Relaxed crystal structures

Cd2TeS (R3m), relaxed in HSE06+D3:
{"group": "R3m", "cell": {"a": 4.322, "c": 21.329}, "sites": [["Cd", "3a", 0, 0, 0], ["Cd", "3a", 0, 0, 0.4826], ["Te", "3a", 0, 0, 0.6134], ["S", "3a", 0, 0, 0.1174]]}

Cd2SeS (R3m), relaxed in HSE06+D3:
{"group": "R3m", "cell": {"a": 4.189, "c": 20.573}, "sites": [["Cd", "3a", 0, 0, 0], ["Cd", "3a", 0, 0, 0.4929], ["Se", "3a", 0, 0, 0.6203], ["S", "3a", 0, 0, 0.1221]]}
